Relaxed structures: amorphous SiO2/HfO2 with an oxide layer of 50% P and 50% Sc

Each slab has the added oxide between SiO2 below and HfO2 above. Learned potentials melted, quenched and relaxed it. DFT then relaxed only its middle, for up to 12 steps.

A slab (Hf24O112P4Sc4Si24), relaxed in r2SCAN:
168
Lattice="10.5 0 0 0 10.5 0 0 0 30" pbc="T T F"
O 0.84 8.941 5.436
O 9.098 7.178 5.678
O 3.725 9.862 5.699
O 5.346 7.885 5.755
O 8.989 4.465 5.941
O 6.382 10.398 5.89
O 1.665 0.791 6.003
O 8.192 1.866 6.096
O 4.191 5.452 6.131
Si 2.143 9.735 6.14
O 2.261 3.598 6.167
O 6.791 5.821 6.156
Si 9.937 8.491 6.215
Si 5.168 9.394 6.323
O 8.937 9.77 6.304
Si 8.383 5.905 6.425
Si 7.77 0.373 6.604
Si 5.375 6.476 6.553
Si 1.586 2.216 6.765
Si 9.028 3.075 6.792
O 0.037 2.566 6.971
Si 2.922 4.879 6.959
O 1.899 6.135 7.198
O 2.336 8.826 7.501
O 10.449 7.977 7.669
Si 1.474 7.513 7.978
O 5.347 9.317 7.951
O 8.534 5.994 8.05
O 7.542 0.557 8.199
O 2.355 1.893 8.151
O 5.153 6.781 8.151
O 8.458 3.424 8.29
O 3.437 4.273 8.39
Si 5.214 8.133 9.066
Si 2.932 2.97 9.205
Si 8.52 4.809 9.161
O 10.058 0.304 9.402
Si 8.461 0.589 9.52
O 1.208 7.144 9.576
O 4.253 2.142 9.743
O 3.784 8.181 9.817
O 9.936 5.131 9.946
O 9.025 7.544 10.246
O 6.367 7.88 10.193
O 2.019 3.512 10.386
O 7.411 4.801 10.35
Si 10.388 6.644 10.402
O 7.771 9.919 10.364
O 8.287 1.88 10.477
O 1.798 9.874 10.459
Si 0.41 0.135 10.814
Si 7.781 8.395 10.799
Si 3.138 9.136 10.94
Si 4.535 1.346 11.094
O 4.279 10.256 11.156
O 0.55 1.504 11.604
O 6.008 1.526 11.636
O 10.066 9.626 11.77
Si 7.555 1.797 11.918
Si 7.288 4.741 11.979
O 0.22 6.639 12.004
O 3.512 2.007 12.175
Sc 1.449 3.089 12.165
O 2.848 8.228 12.267
O 5.924 5.384 12.517
O 7.839 8.515 12.47
O 7.629 3.271 12.566
O 8.381 5.712 12.779
O 8.167 0.674 12.9
Si 8.95 9.742 12.952
Si 10.002 5.705 13.131
O 0.187 4.287 13.156
O 2.246 0.428 13.75
Si 3.326 1.569 13.748
O 3.161 6.125 13.67
P 3.315 7.658 13.657
Sc 6.443 6.873 13.783
O 4.798 8.012 13.815
O 4.835 1.088 14.278
O 2.886 3.039 14.254
O 9.722 9.573 14.325
O 10.017 6.453 14.643
Sc 4.034 4.643 14.691
O 2.42 8.255 14.728
Sc 1.127 9.817 14.896
O 7.793 7.587 15.125
O 5.836 5.545 15.252
P 5.452 1.508 15.643
O 5.435 3.06 15.616
P 9.021 6.984 15.731
O 6.881 1.046 15.84
O 1.441 0.55 16.367
O 8.544 5.723 16.573
O 4.484 0.962 16.689
O 3.523 4.722 16.656
O 9.773 7.916 16.672
Hf 6.38 4.504 16.851
O 8.08 3.32 17.1
O 1.077 4.621 17.295
Hf 8.018 1.228 17.645
P 2.513 4.244 17.7
O 9.581 0.036 17.837
O 2.632 2.754 18.003
Hf 9.598 4.576 17.963
Hf 1.071 0.963 18.147
O 5.804 5.812 18.223
O 6.494 0.128 18.31
O 10.3 2.622 18.343
O 5.762 2.843 18.378
O 1.262 9.394 18.635
Hf 4.532 1.065 18.709
Hf 9.906 8.503 18.682
O 10.269 6.394 18.795
O 2.837 5.102 19.008
O 4.439 9.627 19.421
O 2.679 0.791 19.489
O 8.386 4.161 19.631
O 8.21 8.782 19.563
O 8.139 1.614 19.715
Hf 4.782 6.228 19.81
Hf 6.702 3.048 20.112
Hf 1.302 6.177 20.133
O 3.032 7.376 20.052
Hf 6.501 9.6 20.078
Hf 2.483 9.374 20.209
Hf 9.836 2.62 20.292
O 0.263 0.965 20.607
O 5.653 1.167 20.573
O 0.409 4.404 20.61
O 5.727 7.793 20.616
O 0.537 8.031 20.605
O 5.413 4.527 20.664
O 1.698 2.713 22.277
O 6.947 2.725 22.268
O 1.7 6.219 22.275
O 6.95 6.211 22.268
O 1.697 9.716 22.276
O 6.945 9.712 22.267
O 4.421 2.718 22.463
O 9.673 2.718 22.463
O 4.424 6.216 22.461
O 9.676 6.219 22.468
O 4.419 9.718 22.464
O 9.671 9.718 22.462
Hf 0.29 0.967 22.759
Hf 5.536 0.967 22.751
Hf 0.293 4.467 22.759
Hf 5.544 4.467 22.754
Hf 0.292 7.968 22.761
Hf 5.539 7.967 22.75
Hf 2.958 2.715 23.859
Hf 8.205 2.717 23.852
Hf 2.961 6.215 23.857
Hf 8.205 6.215 23.854
Hf 2.955 9.715 23.859
Hf 8.203 9.715 23.851
O 1.664 0.966 24.23
O 6.913 0.968 24.216
O 1.669 4.468 24.229
O 6.916 4.469 24.229
O 1.667 7.968 24.232
O 6.915 7.964 24.22
O 4.106 0.967 24.283
O 9.354 0.967 24.28
O 4.111 4.466 24.281
O 9.358 4.465 24.282
O 4.109 7.965 24.28
O 9.355 7.968 24.284

A slab (Hf24O112P4Sc4Si24), relaxed in r2SCAN:
168
Lattice="10.5 0 0 0 10.5 0 0 0 30" pbc="T T F"
O 9.739 0.756 5.454
O 1.187 9.284 5.583
O 9.006 8.667 5.782
O 8.738 3.546 5.881
O 8.251 6.157 5.865
Si 10.173 9.781 6.04
O 2.245 6.961 6.24
O 3.973 8.956 6.183
O 6.047 0.08 6.299
Si 9.345 2.083 6.364
O 5.645 2.652 6.39
O 3.972 4.904 6.39
O 6.487 8.022 6.452
Si 2.411 8.58 6.455
Si 8.047 7.609 6.579
Si 8.325 4.835 6.802
O 3.032 2.526 6.908
Si 5.438 9.182 6.858
O 0.265 2.458 7.03
Si 4.377 3.445 7.022
Si 6.451 1.424 7.102
O 8.058 1.578 7.225
Si 2.793 5.747 7.169
O 1.712 4.614 7.641
O 6.914 4.845 7.649
Si 1.647 2.975 7.663
O 10.213 9.863 7.661
O 9.506 5.06 7.915
O 2.159 9.079 7.991
O 8.411 7.379 8.188
O 3.34 6.514 8.481
O 5.422 9.258 8.501
O 5.941 1.275 8.635
O 4.755 3.789 8.582
O 0.404 7.352 8.584
Si 0.667 8.96 8.605
Si 9.608 6.411 8.813
Si 6.05 4.673 9.03
O 1.731 2.239 9.092
O 5.71 6.162 9.525
Si 5.744 10.441 9.633
Si 4.148 6.39 9.83
O 9.807 3.332 9.906
O 7.14 3.975 9.995
O 0.561 9.579 10.055
O 9.179 5.825 10.298
Si 0.785 2.827 10.358
Si 8.641 4.267 10.559
O 3.747 5.032 10.62
O 7.107 10.242 10.617
O 4.493 0.01 10.7
O 3.799 7.669 10.713
O 1.443 4.044 11.223
O 0.454 1.561 11.273
Si 0.573 10.473 11.383
Si 2.784 4.732 11.86
O 2.032 10.253 12.022
Si 7.974 10.263 12.036
O 8.398 3.823 12.097
O 9.655 9.984 12.083
Si 3.659 10.334 12.123
Si 3.902 7.37 12.318
O 2.593 6.263 12.533
O 5.304 6.678 12.641
O 7.84 1.256 12.715
O 3.433 3.63 12.823
O 3.927 8.906 12.886
O 4.112 1.087 13.044
O 7.645 9.02 13.034
Si 7.59 2.83 13.107
O 5.978 2.986 13.233
Si 4.427 2.597 13.597
Sc 6.577 7.369 13.952
O 10.227 4.976 14.428
Sc 9.494 9.048 14.446
O 8.258 3.338 14.53
O 7.865 5.851 14.467
O 10.462 0.309 14.559
O 3.419 5.575 14.82
P 8.82 4.757 15.002
O 0.449 7.827 15.003
Sc 1.378 5.986 15.066
O 4.939 7.634 15.119
O 4.097 2.687 15.179
O 7.436 8.593 15.49
O 1.119 2.316 15.698
P 4.044 6.603 15.767
P 0.301 1.035 15.866
O 2.769 7.293 16.357
O 8.884 4.672 16.518
O 9.456 1.263 16.595
Hf 2.799 3.137 16.609
O 1.206 0.1 16.716
O 1.734 4.841 16.734
O 9.406 9.044 16.654
O 4.928 5.841 16.766
P 8.019 8.369 16.877
Sc 1.155 8.504 16.98
O 8.017 6.937 17.3
O 7.42 9.241 18.045
O 2.908 1.803 18.101
O 0.439 6.99 18.131
Hf 9.022 0.295 18.346
O 3.541 4.137 18.405
O 2.78 9.204 18.363
Hf 8.768 5.373 18.513
O 7.008 4.313 18.569
O 0.048 4.451 18.734
Hf 5.233 5.416 18.712
O 0.132 9.508 18.708
Hf 1.836 5.61 18.778
Hf 1.735 0.38 18.968
O 10.472 1.518 18.982
O 3.635 6.626 19.027
O 7.815 1.47 19.263
O 6.221 6.864 19.526
O 8.829 6.945 19.893
O 5.212 1.827 20.035
Hf 3.566 2.837 20.058
Hf 6.867 2.935 20.113
Hf 10.472 8.071 20.101
Hf 3.376 8.313 20.056
Hf 7.04 8.476 20.112
Hf 0.182 3.08 20.178
O 1.655 7.023 20.376
O 1.905 1.768 20.494
O 8.777 4.03 20.507
O 1.844 4.325 20.501
O 5.172 4.352 20.538
O 5.232 9.276 20.508
O 8.792 9.56 20.513
O 1.815 9.602 20.64
O 0.001 3.112 22.218
O 3.526 3.113 22.22
O 7.014 3.11 22.223
O 0.016 8.363 22.216
O 3.536 8.364 22.213
O 7.026 8.361 22.218
O 0.017 0.39 22.409
O 3.522 0.391 22.407
O 7.02 0.391 22.416
O 0.018 5.638 22.416
O 3.524 5.639 22.417
O 7.02 5.641 22.422
Hf 1.769 4.532 22.7
Hf 5.272 4.526 22.709
Hf 8.766 4.525 22.706
Hf 1.77 9.781 22.693
Hf 5.272 9.777 22.697
Hf 8.768 9.776 22.699
Hf 0.013 1.863 23.801
Hf 3.518 1.862 23.802
Hf 7.016 1.863 23.808
Hf 0.022 7.115 23.802
Hf 3.527 7.117 23.801
Hf 7.024 7.117 23.808
O 1.767 0.722 24.219
O 5.264 0.717 24.224
O 8.769 0.717 24.226
O 1.761 3.162 24.168
O 5.266 3.16 24.186
O 8.76 3.16 24.184
O 1.773 5.975 24.225
O 5.271 5.971 24.233
O 8.775 5.97 24.23
O 1.777 8.415 24.165
O 5.277 8.413 24.176
O 8.773 8.412 24.179

A slab (Hf24O112P4Sc4Si24), relaxed in r2SCAN:
168
Lattice="10.5 0 0 0 10.5 0 0 0 29" pbc="T T F"
O 8.508 2.124 5.121
O 8 7.351 5.132
O 0.157 7.94 5.088
O 2.84 7.321 5.171
O 0.565 1.267 5.276
O 5.411 6.386 5.336
O 2.162 9.77 5.285
O 5.884 2.443 5.361
O 3.276 1.653 5.492
O 7.429 4.682 5.489
O 9.048 9.944 5.487
Si 1.643 8.293 5.668
Si 9.2 8.319 5.738
Si 9.534 1 5.754
Si 7.337 3.072 5.795
Si 6.974 6.236 5.808
Si 1.981 0.748 5.901
Si 3.934 6.487 6.03
Si 4.66 1.943 6.31
O 3.195 5.057 6.255
O 4.979 0.571 7.126
O 9.196 7.953 7.341
O 1.437 8.235 7.265
O 9.583 1.3 7.357
O 7.467 2.858 7.402
O 4.41 3.12 7.399
O 7.012 6.582 7.409
O 1.915 0.639 7.546
Si 3.121 4.091 7.543
O 4.149 7.168 7.472
O 1.792 3.168 7.675
O 7.395 0.229 7.973
Si 8.22 1.629 8.161
Si 5.835 0.018 8.379
Si 8.152 7.243 8.369
Si 1.863 1.843 8.638
O 5.498 8.996 8.72
Si 1.574 8.321 8.831
O 3.181 4.963 8.889
Si 4.439 7.804 8.907
O 8.863 5.971 9.144
O 1.119 6.885 9.415
O 3.084 8.558 9.378
O 0.644 9.44 9.535
O 3.169 1.891 9.598
O 7.756 8.225 9.625
O 5.711 1.044 9.663
O 0.589 1.832 9.651
O 8.26 1.741 9.759
O 4.855 6.603 9.954
Si 3.834 5.35 10.309
Si 7.012 1.117 10.637
Si 9.086 5.655 10.717
O 4.298 3.937 10.962
Si 1.276 6.577 10.998
Si 3.45 2.523 11.091
O 8.276 4.338 11.147
Si 0.433 9.442 11.145
Si 0.667 1.858 11.286
O 0.13 5.461 11.253
O 2.728 5.979 11.32
Si 7.966 8.592 11.263
O 7.051 10.122 11.27
O 9.386 9.399 11.53
O 8.68 6.967 11.582
O 1.923 2.817 11.659
O 1.033 0.313 11.773
O 1.071 8.042 11.753
O 7.078 2.098 11.917
O 9.794 2.315 11.977
O 4.12 1.504 12.119
Si 8.367 3.099 12.189
O 7.367 8.417 12.809
Sc 6.558 10.099 13.517
Sc 9.369 7.388 13.614
O 8.262 3.553 13.705
Sc 3.617 1.395 14.012
O 5.204 2.75 14.39
O 0.619 7.001 14.357
O 4.755 10.194 14.42
O 2.148 2.696 14.557
O 7.761 0.737 14.662
O 9.828 9.109 14.685
O 7.994 6.53 14.822
O 5.453 6.668 15.114
Sc 8.723 2.731 15.346
O 10.493 3.784 15.316
O 2.17 10.412 15.323
Hf 1.233 8.512 15.424
O 6.946 8.759 15.356
P 6.834 7.203 15.516
P 1.47 3.598 15.589
O 2.247 4.947 15.63
P 5.297 2.742 15.895
Hf 8.678 10.05 15.93
O 3.165 7.935 16.027
O 9.826 1.164 16.23
Hf 3.835 5.939 16.244
O 4.443 1.531 16.333
Hf 4.083 9.818 16.336
O 6.785 2.603 16.452
O 4.861 4.066 16.551
Hf 1.194 0.92 17.049
O 1.642 2.883 16.974
O 6.928 6.949 17.032
O 0.628 9.094 17.205
O 5.365 9.361 17.806
O 8.498 4.298 17.915
O 0.248 5.535 17.893
O 8.296 9.607 17.918
O 2.842 10.456 17.896
O 3.639 5.891 18.136
Hf 6.925 2.928 18.563
P 9.445 5.238 18.655
Hf 7.25 7.935 18.734
O 0.315 0.647 18.809
O 5.477 1.65 19.002
O 8.707 6.547 19.033
O 8.35 1.955 19.29
Hf 1.449 9.314 19.257
O 1.704 7.367 19.416
Hf 4.962 10.359 19.536
Hf 8.869 0.126 19.621
Hf 1.534 5.506 19.589
O 5.723 7.204 19.618
Hf 4.856 5.496 19.759
O 6.37 4.258 19.918
O 10.112 4.62 19.966
O 6.856 9.619 20.073
O 3.136 4.44 20.187
O 10.137 9.183 20.21
O 3.237 9.524 20.198
O 1.414 0.249 21.811
O 4.912 0.256 21.808
O 8.409 0.252 21.809
O 1.414 5.5 21.812
O 4.911 5.507 21.81
O 8.412 5.501 21.808
O 1.411 2.971 22.004
O 4.911 2.979 22.002
O 8.412 2.974 22.004
O 1.411 8.221 22.006
O 4.912 8.229 22.009
O 8.412 8.224 21.999
Hf 3.161 4.092 22.294
Hf 6.662 4.093 22.291
Hf 10.163 4.088 22.294
Hf 3.16 9.341 22.296
Hf 6.662 9.343 22.292
Hf 10.162 9.338 22.291
Hf 1.411 1.502 23.396
Hf 4.911 1.506 23.392
Hf 8.41 1.503 23.394
Hf 1.411 6.752 23.397
Hf 4.911 6.755 23.397
Hf 8.411 6.754 23.391
O 3.163 0.21 23.769
O 6.662 0.211 23.767
O 10.16 0.208 23.762
O 10.161 2.65 23.823
O 3.161 2.651 23.82
O 6.66 2.653 23.817
O 3.162 5.46 23.768
O 6.662 5.46 23.765
O 10.161 5.458 23.765
O 3.159 7.901 23.824
O 6.664 7.903 23.819
O 10.159 7.901 23.82

A slab (Hf24O112P4Sc4Si24), relaxed in r2SCAN:
168
Lattice="10.5 0 0 0 10.5 0 0 0 30" pbc="T T F"
O 2.934 7.616 5.296
O 2.021 5.082 5.45
O 2.283 10.496 5.665
O 10.009 3.853 5.815
O 4.697 5.555 5.854
Si 3.159 6.142 5.98
O 1.854 2.555 6.07
O 7.084 4.106 6.071
Si 1.091 3.98 6.248
Si 2.674 8.983 6.178
O 6.705 0.15 6.429
Si 2.622 1.268 6.648
O 4.266 1.364 6.636
O 9.384 10.019 6.625
Si 8.585 3.684 6.662
Si 6.032 5.204 6.745
O 4.204 9.258 6.756
Si 5.177 0.056 7.035
O 8.49 2.088 7.005
O 6.965 6.523 6.998
O 1.292 8.655 7.01
Si 8.154 0.487 7.156
O 9.471 7.399 7.228
Si 10.236 8.835 7.421
O 2.877 6.383 7.567
O 1.141 4.42 7.815
O 8.774 4.814 7.842
Si 8.352 6.4 7.861
O 2.164 1.002 8.208
O 5.543 4.683 8.218
Si 2.068 5.465 8.631
O 5.476 10.496 8.598
O 8.065 0.122 8.734
O 10.206 9.215 9.002
O 8.063 6.635 9.434
O 3.264 4.84 9.535
Si 4.876 4.921 9.648
O 1.104 6.234 9.684
Si 2.297 1.291 9.805
O 6.51 8.557 9.815
Si 9.201 10.195 9.791
Si 5.542 9.806 10.05
O 9.745 1.126 10.168
O 1.337 2.494 10.29
O 5.486 6.255 10.326
O 3.77 1.658 10.41
Si 6.841 7.111 10.374
O 4.101 9.187 10.427
O 1.83 10.404 10.518
O 5.279 3.748 10.643
O 8.783 9.376 11.106
Si 0.017 2.103 11.169
O 6.141 0.13 11.314
Si 1.074 6.646 11.26
Si 2.75 9.325 11.274
O 2.069 7.898 11.446
Si 4.354 2.751 11.491
O 9.632 3.332 11.672
O 10.107 7.133 11.714
O 7.481 7.183 11.904
Si 8.883 8.095 12.071
O 1.533 5.46 12.24
O 3.139 3.392 12.321
O 0.35 1.282 12.55
O 5.394 2.221 12.579
Si 6.193 0.856 12.782
O 3.075 9.891 12.783
Si 2.184 4.345 13.211
O 5.151 8.117 13.181
O 7.7 1.067 13.35
Sc 9.563 2.85 13.568
O 8.758 8.625 13.571
Si 4.297 9.328 13.728
O 5.306 0.076 13.916
O 1.082 3.434 13.957
Sc 6.676 7.353 14.191
Sc 1.339 1.182 14.346
O 3.129 5.171 14.284
Sc 8.724 10.384 14.545
O 8.438 4.029 14.686
O 9.98 1.371 15.021
O 5.288 6.168 15.129
O 3.546 8.883 15.138
O 1.15 9.683 15.091
O 8.228 6.469 15.167
P 4.308 5.004 15.342
O 4.889 3.659 15.401
O 7.013 9.112 15.422
P 8.629 5.12 15.714
O 1.606 7.307 15.747
P 2.12 8.759 15.791
O 2.41 1.703 15.909
O 10.131 5.151 16.151
O 8.192 0.346 16.631
O 3.475 5.324 16.707
P 7.11 9.716 16.818
O 7.789 4.781 16.965
Hf 1.239 5.851 17.109
O 2.371 9.091 17.266
O 5.81 10.338 17.3
Hf 2.461 1.986 17.744
O 7.669 8.678 17.782
Hf 9.137 1.504 18.174
O 4.202 2.951 18.226
O 1.759 4.049 18.357
O 0.007 6.779 18.442
O 3.53 0.389 18.547
O 2.528 6.759 18.548
O 0.709 1.472 18.587
Hf 5.32 1.388 18.738
O 7.296 2.011 18.763
O 9.556 3.462 18.761
Hf 3.969 5.073 18.758
O 5.003 6.999 18.838
Hf 3.796 8.723 18.754
Hf 7.816 4.547 18.948
O 9.514 10.261 19.024
Hf 9.126 8.242 19.168
O 7.86 6.557 19.345
O 5.831 4.348 19.51
O 5.489 9.492 19.809
Hf 0.72 3.405 20.159
Hf 1.347 6.78 20.227
O 0.407 8.589 20.249
Hf 0.65 0.176 20.434
Hf 6.301 7.463 20.37
O 2.869 5.139 20.483
O 2.086 1.753 20.648
O 3.089 8.366 20.561
O 4.989 1.566 20.688
O 0.091 5.223 20.749
O 7.898 8.911 20.707
O 9.889 1.765 20.766
O 7.979 4.316 20.94
O 5.258 5.836 21.549
Hf 6.079 0.005 21.584
Hf 6.104 3.8 21.564
O 6.998 2.011 22.008
O 7.592 6.877 21.971
O 5.57 8.431 22.136
O 2.042 10.239 22.135
O 1.678 3.595 22.26
O 1.897 6.854 22.274
O 10.053 10.214 22.258
Hf 3.254 1.603 22.397
Hf 8.86 1.46 22.549
O 4.302 3.421 22.549
Hf 8.893 5.282 22.514
O 9.939 7.073 22.512
Hf 3.197 5.215 22.574
Hf 3.485 8.639 22.583
O 4.481 0.063 22.821
O 9.548 3.378 22.753
Hf 8.556 8.582 22.919
O 7.553 10.376 22.917
O 6.984 4.795 23.294
Hf 6.11 6.659 23.373
O 4.115 6.806 23.635
Hf 0.861 10.312 23.847
Hf 0.685 3.427 23.954
Hf 0.799 6.965 23.973
O 2.073 1.644 24.059
O 10.069 1.462 24.241
O 2.154 8.691 24.213
O 2.066 5.07 24.282
O 10.089 5.253 24.294
O 7.386 7.786 24.325
O 10.127 8.723 24.398

A slab (Hf24O112P4Sc4Si24), relaxed in r2SCAN:
168
Lattice="10.5 0 0 0 10.5 0 0 0 30" pbc="T T F"
O 0.076 7.246 5.359
O 2.615 6.814 5.535
O 3.907 4.44 5.94
O 7.717 6.801 5.888
O 5.443 2.107 6.026
O 1.752 9.341 6.001
O 6.523 4.466 6.077
Si 1.427 7.761 6.111
O 3.986 0.092 6.185
O 5.176 6.732 6.177
Si 9.23 7.217 6.288
Si 3.738 6.014 6.368
O 6.92 10.473 6.371
Si 5.208 3.607 6.503
O 9.103 8.836 6.474
Si 6.545 5.991 6.644
Si 5.449 0.635 6.705
Si 2.524 10.424 6.933
Si 8.323 10.082 7.142
O 1.488 1.186 7.159
O 9.348 0.839 7.344
O 9.539 5.99 7.332
O 10.342 3.313 7.373
O 1.266 7.563 7.727
Si 0.108 1.765 7.853
O 3.376 6.123 7.953
O 5.057 3.62 8.119
Si 10.142 4.735 8.153
O 5.37 0.556 8.325
O 6.45 5.825 8.295
O 2.964 9.984 8.451
O 7.96 9.428 8.568
Si 2.001 6.512 8.724
O 1.083 5.178 8.764
Si 5.653 4.68 9.182
Si 4.172 0.146 9.33
O 9.069 4.432 9.254
O 0.044 1.618 9.449
O 3.463 1.528 9.918
O 6.753 3.883 10.124
Si 7.871 8.905 10.072
O 4.519 5.201 10.184
O 2.26 7.115 10.213
O 9.239 7.991 10.474
Si 8.294 4.076 10.581
O 6.924 7.583 10.57
O 4.651 9.825 10.633
Si 10.362 1.84 11.05
O 7.644 10.043 11.161
Si 2.854 2.001 11.35
O 9.083 2.863 11.302
O 1.314 2.486 11.434
Si 8.241 6.999 11.372
O 8.457 5.408 11.516
Si 4.265 4.78 11.715
Si 2.443 7.191 11.836
O 10.135 0.54 11.935
O 3.668 3.298 11.859
Si 4.064 9.915 12.163
O 3.089 0.706 12.319
O 3.312 5.909 12.361
O 3.241 8.529 12.352
O 5.678 4.758 12.5
O 1.033 7.054 12.611
Sc 8.802 9.886 12.729
O 8.488 7.523 12.89
O 5.242 10.18 13.286
O 6.149 2.232 13.354
Si 5.969 3.799 13.759
Sc 10.114 6.809 13.824
Si 6.21 0.768 14.022
O 7.713 0.261 14.236
O 9.957 8.987 14.291
O 7.331 4.435 14.372
O 4.766 3.933 14.785
O 9.734 4.566 15.12
O 1.714 4.306 15.176
O 5.579 1.058 15.631
O 0.234 2.283 15.608
Si 8.161 4.24 15.723
P 0.451 3.776 15.799
Sc 3.541 4.965 15.764
P 9.724 8.622 15.758
O 10.398 7.261 15.867
O 8.227 8.414 16.131
O 2.878 6.887 16.2
O 8.082 2.75 16.302
Sc 9.255 1.238 16.511
O 10.194 9.833 16.612
O 7.802 5.235 16.92
P 5.873 0.476 17.006
O 5.271 9.555 17.128
O 7.385 0.299 17.277
O 0.361 4.097 17.289
O 4.435 4.901 17.459
P 2.457 7.334 17.553
O 1.531 8.527 17.552
Hf 7.471 8.726 17.962
O 5.247 1.229 18.23
O 9.971 1.099 18.484
O 1.942 6.207 18.539
O 3.62 7.822 18.496
O 6.772 6.998 18.735
Hf 0.565 9.87 18.77
O 2.467 0.316 18.917
Hf 7.758 5.043 18.905
O 9.211 8.834 18.896
O 2.451 3.495 19.032
O 9.572 6.056 18.994
Hf 4.247 9.732 19.122
Hf 4.264 4.371 19.282
Hf 0.538 4.535 19.254
O 6.252 3.648 19.425
O 9.111 3.593 19.433
O 6.224 9.452 19.483
O 0.913 8.392 20.235
Hf 5.895 1.815 20.34
Hf 9.575 1.843 20.349
Hf 2.421 1.885 20.355
Hf 2.567 7.177 20.443
Hf 9.551 7.407 20.459
Hf 6.247 7.673 20.62
O 4.197 2.899 20.724
O 0.726 3.036 20.684
O 4.139 5.788 20.697
O 4.17 8.436 20.747
O 0.646 0.49 20.762
O 4.314 0.504 20.772
O 7.727 1.099 20.759
O 0.865 5.836 20.88
O 7.656 5.867 20.852
O 7.933 8.433 21.113
O 2.495 1.682 22.515
O 6.002 1.678 22.513
O 9.505 1.683 22.516
O 2.491 6.931 22.498
O 6.001 6.924 22.495
O 9.508 6.93 22.497
O 2.503 4.402 22.709
O 6.003 4.396 22.699
O 9.503 4.401 22.709
O 2.501 9.655 22.699
O 6.003 9.651 22.692
O 9.506 9.655 22.699
Hf 0.753 0.274 22.996
Hf 4.253 0.268 22.991
Hf 7.755 0.268 22.992
Hf 0.753 5.518 22.987
Hf 4.254 5.512 22.983
Hf 7.753 5.512 22.982
Hf 2.503 2.932 24.102
Hf 6.003 2.929 24.099
Hf 9.503 2.931 24.103
Hf 2.501 8.18 24.084
Hf 6.003 8.177 24.078
Hf 9.505 8.178 24.083
O 4.251 6.884 24.449
O 0.752 1.636 24.478
O 4.253 1.633 24.469
O 7.753 1.631 24.471
O 0.753 4.08 24.522
O 4.256 4.078 24.521
O 7.75 4.076 24.52
O 0.752 6.885 24.462
O 7.754 6.881 24.45
O 0.753 9.328 24.515
O 4.255 9.324 24.51
O 7.752 9.321 24.508
